Relaxed point defects in Cu2HgSiTe3Se (Cm)

Each is one defect in a periodic cell, named by the atoms that it adds and removes. Nearby atoms may have rearranged, and its site needn't be the most stable one. Unless it was free, the lattice is the bulk crystal's, which may come from another functional.

One Cu vacancy (Cu15Hg8Se8Si8Te24), relaxed in r2SCAN+rVV10:
63
Lattice="-8.5103 -8.5429 -0.0006 -8.5103 8.5429 -0.0006 25.4031 0 -11.5127" pbc="T T T"
Cu 12.606 -2.247 -11.495
Cu 16.864 -2.061 -11.461
Cu 16.857 6.54 -11.467
Te 17.223 -4.359 -10.394
Te 12.855 0.014 -10.287
Te 21.393 0.004 -10.299
Te 17.158 4.269 -10.301
Se 12.518 -4.28 -10.195
Se 16.732 -0.007 -10.201
Se 8.162 0.052 -10.249
Se 12.504 4.27 -10.207
Si 10.692 -4.259 -8.768
Hg 14.946 -4.297 -8.773
Si 6.426 -0.038 -8.771
Hg 10.418 0.016 -8.768
Si 14.905 -0.013 -8.769
Si 10.658 4.302 -8.789
Hg 19.066 0.01 -8.704
Hg 14.815 4.265 -8.705
Te 10.563 -2.295 -7.155
Te 6.301 1.938 -7.16
Te 10.568 2.334 -7.165
Te 6.304 6.558 -7.166
Te 6.313 -6.606 -7.138
Te 2.044 -2.309 -7.137
Te 6.301 -1.968 -7.123
Te 2.042 2.336 -7.137
Cu 4.161 -6.533 -5.757
Cu 4.166 2.026 -5.758
Cu 8.422 2.256 -5.774
Cu 4.169 6.531 -5.753
Cu -0.103 -2.251 -5.746
Cu 8.428 -2.259 -5.741
Cu 4.155 -2.016 -5.744
Cu -0.094 2.258 -5.721
Te 4.424 -4.274 -4.549
Te 0.202 -0.006 -4.532
Te 8.713 0.007 -4.55
Te 4.417 4.277 -4.533
Se -0.215 -4.277 -4.44
Se -4.423 0.002 -4.423
Se 4.064 0.006 -4.442
Se -0.22 4.279 -4.414
Si -2.044 -4.258 -3.013
Si -6.266 -0.012 -3.017
Si 2.25 0.028 -2.992
Si -2.062 4.261 -2.995
Hg 2.116 -4.28 -2.921
Hg 6.385 0.015 -2.932
Hg -2.098 0.115 -2.851
Hg 2.128 4.169 -2.855
Te -10.655 -2.306 -1.383
Te -2.136 -2.3 -1.395
Te -6.409 -1.962 -1.394
Te -6.376 1.931 -1.375
Te -10.676 2.342 -1.375
Te -6.403 6.593 -1.383
Te -6.544 -6.663 -1.309
Te -1.996 2.409 -1.301
Cu -4.211 2.257 -0.05
Cu -4.285 -2.248 -0.004
Cu -8.542 2.017 -0.003
Cu -12.871 2.247 -0.047

One interstitial H atom (Cu12HHg6Se6Si6Te18, charge +1), loosely relaxed in r2SCAN+rVV10:
49
Lattice="4.1912 8.5429 -5.757 4.3191 8.5429 5.7575 8.5103 -8.5429 0.0006" pbc="T T T"
Se 12.35 -0.059 -4.549
Se 8.311 4.225 -4.459
H 4.933 8.495 -3.506
Si 10.555 -0.015 -2.954
Si 6.49 4.238 -3.044
Hg 10.637 4.279 -2.949
Hg 7.049 8.526 -2.525
Te 6.334 -2.352 -1.373
Te 10.578 -1.986 -1.39
Te 2.066 1.922 -1.366
Te 10.544 1.956 -1.379
Te 6.345 2.328 -1.383
Te 6.271 6.157 -1.362
Te 14.811 6.2 -1.386
Te 10.592 6.597 -1.405
Te 10.567 10.473 -1.405
Te 6.28 10.898 -1.365
Cu 8.424 -6.518 -0.011
Cu 4.189 -2.295 0.001
Cu 8.454 -2.052 0.003
Cu 8.434 2.008 0.042
Cu 4.196 2.224 -0.01
Cu 12.649 2.203 0.024
Cu 12.676 6.243 0.006
Cu 8.434 6.521 -0.043
Cu 8.417 10.502 -0.024
Cu 12.677 10.761 -0.018
Cu 8.444 14.96 -0.039
Cu 4.142 6.262 0.057
Te 4.618 -0.03 1.141
Te 8.758 -4.293 1.204
Te 8.763 4.277 1.189
Te 4.509 8.513 1.196
Te 12.936 8.511 1.182
Te 8.761 12.752 1.195
Se 8.442 -0.037 1.304
Se 4.126 4.222 1.32
Se 12.62 4.222 1.313
Se 8.361 8.5 1.32
Si 6.627 -0.011 2.717
Si 2.295 4.264 2.723
Si 10.792 4.262 2.731
Si 6.535 8.528 2.744
Hg 10.746 -0.007 2.838
Hg 6.479 4.274 2.833
Hg 6.45 12.772 2.812
Hg 10.649 8.53 2.868
Te 10.632 2.321 4.364
Te 6.405 6.593 4.377

One interstitial H atom (Cu12HHg6Se6Si6Te18, charge -1), relaxed in r2SCAN+rVV10:
49
Lattice="4.1912 8.5429 -5.757 4.3191 8.5429 5.7575 8.5103 -8.5429 0.0006" pbc="T T T"
Se 12.602 -0.032 -4.437
Se 8.35 4.312 -4.384
Si 10.76 -0.001 -3.048
Si 6.496 4.289 -3.009
Hg 6.593 8.553 -3.047
Hg 6.454 0.002 -2.892
Hg 2.183 4.223 -2.893
Hg 10.736 4.323 -2.924
H 12.679 8.54 -1.759
Te 6.298 -2.341 -1.374
Te 10.626 -1.942 -1.422
Te 10.606 1.951 -1.423
Te 6.325 2.348 -1.388
Te 6.304 6.241 -1.401
Te 14.826 6.24 -1.384
Te 6.317 10.853 -1.407
Te 2.114 1.916 -1.332
Te 10.554 6.543 -1.281
Te 10.554 10.575 -1.294
Cu 8.466 -2.061 -0.083
Cu 8.466 2.028 -0.061
Cu 8.445 -6.554 0
Cu 12.703 2.22 -0.001
Cu 4.193 6.234 0.019
Cu 8.377 6.502 0.045
Cu 8.386 10.545 0.041
Cu 12.694 10.863 0.05
Cu 8.465 15.055 -0.035
Cu 4.219 -2.152 0.125
Cu 4.24 2.125 0.093
Cu 12.68 6.218 0.067
Te 8.799 -4.281 1.176
Se 8.454 -0.026 1.17
Te 8.763 4.242 1.206
Te 4.575 8.509 1.182
Te 13.036 8.541 1.186
Te 8.774 12.818 1.198
Se 4.12 4.216 1.324
Se 8.394 8.519 1.347
Te 4.765 -0.004 1.353
Se 12.66 4.195 1.368
Hg 10.741 0.012 2.696
Si 2.302 4.279 2.763
Hg 6.463 4.301 2.843
Si 10.807 4.254 2.756
Si 6.57 8.54 2.767
Si 7.235 0.008 3.169
Te 10.649 2.308 4.372
Te 6.456 6.613 4.404

One interstitial H atom (Cu12HHg6Se6Si6Te18, atomic moments summing to 0.6 μB), loosely relaxed in r2SCAN+rVV10:
49
Lattice="4.1912 8.5429 -5.757 4.3191 8.5429 5.7575 8.5103 -8.5429 0.0006" pbc="T T T"
Se 12.248 -0.052 -4.63
Se 8.294 4.218 -4.443
H 5.013 8.488 -3.624
Si 10.56 -0.019 -3.005
Si 6.492 4.25 -2.986
Hg 10.617 4.274 -2.955
Hg 6.342 -0.009 -2.845
Hg 6.687 8.55 -2.809
Te 10.6 -1.969 -1.395
Te 2.073 1.913 -1.357
Te 10.573 1.937 -1.391
Te 14.819 6.196 -1.393
Te 10.6 6.596 -1.406
Te 10.578 10.471 -1.404
Te 6.341 -2.369 -1.349
Te 6.356 2.328 -1.35
Te 6.351 6.142 -1.326
Te 6.356 10.931 -1.31
Cu 8.428 -6.501 -0.02
Cu 4.19 -2.3 0.021
Cu 8.475 -2.045 0.01
Cu 8.469 2.004 0.042
Cu 4.198 2.224 0.008
Cu 12.687 2.214 -0.001
Cu 4.193 6.25 0.016
Cu 12.687 6.246 0.005
Cu 8.478 6.511 0.011
Cu 8.473 10.51 0.038
Cu 12.687 10.757 -0.016
Cu 8.443 14.95 -0.041
Te 8.756 -4.298 1.216
Te 4.628 -0.033 1.158
Te 8.763 4.27 1.212
Te 4.514 8.509 1.185
Te 12.893 8.509 1.197
Te 8.773 12.768 1.235
Se 8.455 -0.032 1.322
Se 4.095 4.229 1.324
Se 12.609 4.221 1.314
Se 8.363 8.498 1.347
Si 6.617 -0.011 2.715
Si 10.786 4.268 2.748
Si 6.525 8.523 2.744
Si 2.277 4.249 2.759
Hg 6.439 4.271 2.815
Hg 6.425 12.776 2.813
Hg 10.764 -0.008 2.851
Te 10.64 2.328 4.364
Te 6.409 6.588 4.387
